Relaxed point defects in BaPd5As3 (Cmcm)

Each is one defect in a periodic cell, named by the atoms that it adds and removes. Nearby atoms may have rearranged, and its site needn't be the most stable one. Unless it was free, the lattice is the bulk crystal's, which may come from another functional.

One interstitial H atom (As12Ba4HPd20), relaxed in r2SCAN with the lattice free:
37
Lattice="-2.0037 -6.5971 0 4.0094 -0.0006 -13.0006 16.0374 -0.0024 -26.0012" pbc="T T T"
Pd 18.057 -0.779 -34.386
Pd 16.053 -2.669 -33.395
As 16.054 -5.066 -33.016
Pd 16.054 -0.014 -32.494
As 14.124 -4.873 -29.252
Ba 16.084 -2.012 -29.252
H 14.04 -0.311 -29.252
Pd 12.043 -5.86 -27.897
Pd 14.031 -3.946 -26.882
As 14.052 -1.565 -26.466
Pd 12.045 -0.009 -26.003
As 12.045 -5.061 -25.489
Pd 12.05 -2.664 -25.099
Pd 14.047 -0.753 -24.095
As 12.042 -1.62 -22.751
Ba 10.042 -4.57 -22.75
Pd 10.038 -0.753 -21.409
Pd 8.04 -2.664 -20.405
As 8.036 -5.06 -20.015
Pd 8.035 -0.008 -19.501
As 10.042 -1.564 -19.038
Pd 10.022 -3.945 -18.622
Pd 8.034 -5.859 -17.607
As 5.972 -4.888 -16.252
Ba 8.012 -2.068 -16.252
Pd 4.033 -5.826 -14.893
Pd 6.052 -3.937 -13.874
As 6.032 -1.541 -13.511
Pd 4.026 -0.012 -13.01
As 4.026 -5.064 -12.489
Pd 4.025 -2.668 -12.109
Pd 6.029 -0.777 -11.119
Ba 2.023 -4.569 -9.754
As 4.023 -1.618 -9.753
As 2.023 -1.54 -5.991
Pd 2.043 -3.937 -5.629
Pd 0.024 -5.826 -4.61
